Relaxed structures: amorphous C65Si23N12 at 3.045 g/cm³

A learned potential made each cell by melting and quenching, and DFT then relaxed it at 0 K.

A cell of the glass, at a fixed density (65 C, 12 N and 23 Si atoms), relaxed in r2SCAN+rVV10:
100
Lattice="9.5452 0 0 0 9.5452 0 0 0 9.5452" pbc="T T T"
Si 9.111 2.649 0.013
C 7.374 1.744 0.066
C 5.928 5.092 0.126
Si 9.479 7.767 0.121
N 5.826 8.558 0.087
Si 7.319 9.402 0.168
C 3.34 4.941 0.331
C 3.115 0.541 0.433
C 3.546 1.903 0.541
N 1.003 6.64 0.83
C 6.773 2.85 0.856
Si 1.263 0.497 0.953
N 8.268 8.418 1.238
N 0.526 2.007 1.329
C 6.112 5.723 1.321
C 3.682 7.483 1.336
Si 0.101 5.293 1.408
Si 5.493 7.414 1.405
C 4.347 2.18 1.684
C 3.647 4.602 1.679
Si 3.902 9.254 1.826
C 5.034 1.062 2.162
C 7.138 3.087 2.227
C 4.088 3.418 2.343
N 1.011 4.374 2.535
N 8.403 5.93 2.5
C 1.346 9.024 2.506
C 3.372 6.866 2.574
Si 6.984 4.902 2.705
C 3.439 5.53 2.723
Si 8.464 7.655 2.805
C 6.234 0.88 2.876
Si 0.783 2.725 2.891
C 0.7 7.943 3.029
C 7.218 1.891 3.052
N 5.548 8.13 3.133
C 2.715 9.096 3.199
C 6.451 9.158 3.432
C 3.86 3.509 3.722
C 2.954 7.701 3.704
C 8.197 1.545 4.042
C 3.294 4.837 4.033
Si 1.428 5.257 3.995
C 1.553 7.178 3.989
C 2.046 0.362 4.175
C 1.816 1.764 4.235
C 7.532 8.755 4.344
C 9.127 2.583 4.41
C 6.331 5.022 4.449
C 8.441 0.357 4.7
Si 4.587 7.725 4.719
C 8.471 3.8 4.848
C 7.067 3.814 4.992
Si 3.653 2.299 5.053
Si 4.644 5.481 5.124
C 9.507 4.909 5.192
C 0.652 1.937 5.266
C 8.881 6.24 5.296
C 1.246 7.718 5.355
C 1.451 9.266 5.389
C 5.404 1.657 5.593
Si 7.125 6.166 5.563
C 6.88 7.988 5.606
C 0.152 0.523 5.664
C 6.083 2.935 5.7
C 9.427 7.4 5.693
C 5.567 8.661 6.137
C 5.9 0.581 6.277
C 2.142 7.083 6.338
C 2.473 9.4 6.501
C 2.879 3.057 6.667
C 0.374 4.673 6.731
Si 0.985 2.971 6.754
C 5.591 3.59 6.915
C 4.677 4.794 6.874
Si 8.204 7.868 6.994
C 2.713 8.11 7.005
N 7.172 5.605 7.212
C 6.861 0.833 7.336
C 3.284 4.384 7.352
Si 1.894 5.644 7.369
C 2.891 0.723 7.552
Si 9.503 0.493 7.678
C 3.072 2.074 7.714
C 7.791 9.373 7.892
Si 8.716 5.281 8.022
Si 5.669 5.857 8.019
N 0.24 2.134 8.061
C 6.058 3.086 8.146
Si 5.141 8.031 8.055
C 6.773 1.89 8.228
N 8.873 6.962 8.331
C 3.271 8.088 8.337
C 3.161 9.488 8.691
C 3.354 4.047 8.834
C 3.352 2.665 8.963
N 0.623 9.233 9.119
C 6.147 3.707 9.468
N 9.069 4.393 9.535
Si 2.611 6.627 9.526

A cell of the glass, at a fixed density (65 C, 12 N and 23 Si atoms), relaxed in r2SCAN+rVV10:
100
Lattice="9.5452 0 0 0 9.5452 0 0 0 9.5452" pbc="T T T"
C 2.743 1.573 0.128
N 3.657 4.363 0.442
Si 7.406 5.64 0.597
C 5.123 7.189 0.555
C 0.634 2.976 1.028
Si 9.382 4.475 1.326
C 7.151 8.34 1.262
C 6.451 6.992 1.414
C 4.183 9.434 1.372
C 7.636 1.305 1.461
N 5.427 2.691 1.464
C 4.129 7.891 1.542
Si 2.446 7.061 1.551
C 2.762 1.905 1.656
N 7.675 4.384 1.731
Si 3.9 3.448 1.816
C 8.528 8.663 1.807
C 8.848 0.506 1.875
Si 6.064 0.202 2.004
C 1.31 2.237 2.111
Si 6.998 2.905 2.148
C 0.655 0.896 2.217
C 3.112 0.544 2.297
C 9.462 7.782 2.319
C 1.68 9.501 2.345
C 1.311 8.16 2.477
C 0.602 5.376 2.735
C 2.142 5.709 2.738
C 6.035 7.039 2.825
C 4.669 7.454 2.875
C 9.167 6.528 2.961
C 3.083 4.564 3.12
Si 2.073 3.058 3.608
N 5.718 0.453 3.659
N 6.966 2.863 3.87
C 8.162 6.425 3.896
C 6.828 7.032 3.939
Si 4.015 0.615 3.984
C 3.95 7.291 4.008
Si 2.12 7.063 4.16
Si 0.271 4.57 4.398
Si 4.413 4.835 4.437
C 3.35 2.216 4.643
Si 6.725 1.398 4.689
Si 6.687 4.336 4.701
C 8.246 5.304 4.887
C 0.926 3.115 5.135
C 0.045 0.709 5.239
C 4.657 6.769 5.167
C 6.128 7.027 5.212
C 2.784 9.505 5.2
N 8.246 0.909 5.3
C 2.368 1.252 5.277
C 1.017 1.698 5.319
C 1.495 5.666 5.344
C 0.347 8.9 5.384
C 3.801 3.402 5.543
C 1.774 8.449 5.461
C 8.638 8.26 5.639
C 7.651 9.222 5.624
Si 2.157 4.096 6.11
N 5.859 1.426 6.176
C 8.699 5.773 6.319
C 0.591 6.112 6.318
N 6.306 4.146 6.382
C 6.694 7 6.494
Si 5.154 2.879 6.628
C 8.187 7.174 6.595
Si 3.9 7.234 6.809
C 2.133 7.893 6.918
Si 6.372 9.488 6.942
Si 5.89 5.537 7.33
C 0.904 7.091 7.277
N 4.226 5.752 7.657
C 9.175 7.78 7.67
C 4.843 8.572 7.784
C 8.834 3.071 7.858
C 1.753 4.029 7.918
Si 8.202 4.729 7.877
C 2.322 8.933 7.987
C 0.673 3.072 8.15
N 4.717 2.822 8.214
C 9.18 8.986 8.324
C 3.621 9.291 8.351
C 7.668 0.014 8.569
C 1.069 9.486 8.583
N 6.699 5.062 8.712
Si 1.182 5.775 8.666
Si 3.163 3.233 8.807
C 8.552 2.162 8.873
C 5.648 8.083 8.985
C 1.383 1.064 9.276
Si 3.979 5.875 9.345
C 7.438 1.376 9.389
Si 5.466 1.867 9.417
C 0.446 2.16 9.371
C 9.119 5.536 9.384
C 6.865 8.594 9.35
C 3.936 0.604 9.52
N 2.403 6.593 9.477

A cell of the glass, at a fixed density (65 C, 12 N and 23 Si atoms), relaxed in r2SCAN+rVV10:
100
Lattice="9.5452 0 0 0 9.5452 0 0 0 9.5452" pbc="T T T"
Si 2.426 8.421 0.007
C 0.032 1.785 0.092
C 7.125 9.425 0.402
C 5.78 9.385 0.692
Si 8.167 4.456 0.821
N 1.653 5.775 0.807
C 9.541 3.256 0.861
N 0.971 8.341 0.875
Si 7.552 7.189 1.044
N 3.572 7.602 1.035
Si 5.648 5.109 1.208
Si 0.153 0.281 1.273
N 4.369 1.987 1.386
Si 3.294 3.348 1.38
N 8.642 5.982 1.503
C 8.049 8.91 1.459
N 4.089 4.818 1.642
Si 0.542 6.807 1.615
N 6.784 3.947 1.707
Si 3.016 6.114 1.738
N 6.022 6.754 1.71
Si 5.005 8.154 1.764
C 0.516 3.287 2.369
C 1.962 3.581 2.739
Si 1.426 1.549 2.769
Si 3.792 1.257 2.861
N 7.959 1.51 3.149
Si 7.223 3.072 3.091
Si 7.454 9.407 3.108
N 4.206 9.066 3.239
C 2.237 6.085 3.536
C 0.841 6.787 3.5
C 9.082 3.5 3.608
C 2.322 4.575 3.702
C 1.051 8.267 3.781
C 8.91 2.053 4.22
C 4.505 2.309 4.172
C 5.699 3.001 4.211
Si 2.751 8.595 4.234
C 0.528 1.101 4.348
Si 5.63 8.913 4.33
C 0.149 9.141 4.295
C 9.292 6.16 4.377
C 4.493 6.358 4.642
C 3.069 6.837 4.597
C 8.339 8.593 4.621
C 4.524 4.994 4.723
C 8.252 7.029 4.716
C 5.702 7.096 4.68
C 3.233 4.278 4.848
C 9.282 4.609 4.785
C 5.712 4.305 4.852
C 6.919 6.421 4.944
C 3.435 2.781 5.172
C 6.863 5.02 5.167
Si 1.912 1.61 5.517
C 8.029 4.287 5.663
Si 7.12 0.227 5.772
Si 8.064 2.26 5.926
C 2.599 9.491 5.865
C 2.537 6.542 6.023
C 2.643 4.997 6.152
Si 1.009 4.159 6.356
C 3.976 0.062 6.45
C 4.054 2.578 6.531
C 1.352 7.182 6.834
C 1.561 8.731 6.829
C 4.521 1.324 6.856
C 1.14 2.294 7.044
C 4.487 8.41 6.981
C 3.514 7.257 7.098
C 9.464 1.333 7.154
C 3.597 4.845 7.254
C 0.307 9.431 7.31
C 4.329 3.67 7.409
Si 8.212 4.36 7.542
C 0.197 6.536 7.512
C 6.541 0.106 7.591
C 5.748 8.383 7.606
C 4.089 6.063 7.708
C 0.355 5.055 7.802
C 2.297 7.841 7.828
C 5.583 1.288 7.901
C 7.706 2.657 8.022
C 8.856 8.753 8.001
C 6.291 2.567 8.132
C 8.753 7.328 8.063
C 5.472 3.679 8.232
C 6.194 7.194 8.159
C 5.32 6.129 8.279
C 8.587 1.538 8.425
C 7.756 0.174 8.544
C 7.513 6.807 8.739
Si 1.787 1.857 8.791
C 7.379 5.269 8.834
C 5.9 4.958 8.892
N 2.882 0.539 9.238
N 2.483 3.304 9.426
Si 1.178 4.45 9.406
Si 4.562 0.973 9.515

A cell of the glass, at a fixed density (65 C, 12 N and 23 Si atoms), relaxed in r2SCAN+rVV10:
100
Lattice="9.5452 0 0 0 9.5452 0 0 0 9.5452" pbc="T T T"
C 1.86 4.099 0.115
C 0.916 5.416 0.078
C 2.016 0.044 0.25
Si 0.678 1.313 0.377
Si 0.895 8.035 0.385
Si 4.578 7.644 0.62
C 4.576 4.716 0.72
C 4.646 1.86 0.843
C 7.157 2.455 1.001
C 2.982 6.646 0.992
Si 7.597 7.769 1.247
C 3.404 5.26 1.52
N 5.982 7.097 1.531
C 5.797 2.303 1.634
C 2.309 4.2 1.565
C 3.434 1.945 1.663
Si 3.026 0.167 1.793
N 4.428 8.846 1.827
N 9.457 0.925 1.851
Si 0.595 4.894 1.884
Si 5.626 5.472 1.924
C 9.408 7.617 1.932
N 7.071 9.248 2.05
C 2.645 2.913 2.183
Si 8.097 3.674 2.153
Si 7.803 1.183 2.252
N 7.211 5.111 2.428
C 0.568 6.496 2.748
C 4.01 5.717 2.904
Si 2.483 7.004 2.883
Si 5.747 8.521 2.932
Si 0.288 9.139 2.92
C 5.891 2.334 3.028
N 2.09 8.896 3.069
C 7.362 2.508 3.508
Si 1.971 2.626 3.881
C 3.779 4.896 4.027
Si 7.227 5.854 3.968
N 6.705 7.476 4.007
C 0.425 6.377 4.234
N 0.927 1.335 4.326
N 9.04 9.057 4.4
N 5.136 9.391 4.375
Si 4.985 1.577 4.457
Si 2.305 0.335 4.556
N 3.302 1.694 4.556
C 4.776 4.219 4.682
C 1.911 6.52 4.687
C 1.413 4.045 4.755
C 2.522 5.072 4.94
C 8.791 6.1 4.879
C 6.126 4.836 5.067
Si 7.789 8.22 5.145
Si 7.246 3.134 5.258
Si 9.232 0.882 5.538
Si 4.442 8.347 5.623
C 1.968 7.414 5.835
C 0.619 3.712 5.858
C 4.246 3.807 5.956
C 2.434 8.749 5.96
C 5.87 2.129 6.079
C 8.899 2.849 6.069
C 5.76 5.831 6.167
C 8.355 6.687 6.183
C 3.309 4.873 6.288
N 7.655 9.504 6.269
C 4.327 5.983 6.655
C 4.998 3.091 6.81
C 6.85 6.518 6.816
Si 6.296 0.58 7.029
C 0.649 0.462 7.128
C 1.145 4.02 7.136
C 1.467 6.904 7.066
C 9.508 6.899 7.205
C 1.913 9.452 7.238
C 4.856 8.993 7.344
C 2.478 4.389 7.395
C 8.714 2.952 7.63
C 3.921 6.745 7.74
C 7.893 4.213 8.045
C 0.519 3.236 8.088
C 5.322 3.706 8.115
C 2.429 6.787 8.078
C 6.498 7.098 8.061
C 6.6 4.077 8.216
C 4.055 0.279 8.34
C 9.265 0.679 8.276
C 5.052 7.609 8.297
Si 8.981 8.361 8.287
C 8.379 1.748 8.375
C 2.698 0.05 8.466
Si 8.92 5.739 8.546
C 2.947 4.134 8.647
C 6.273 0.996 8.808
C 4.315 4.17 9.049
C 7.621 7.301 8.998
C 4.911 1.056 9.257
C 7.272 1.759 9.302
C 0.962 2.974 9.356
C 1.931 6.6 9.467
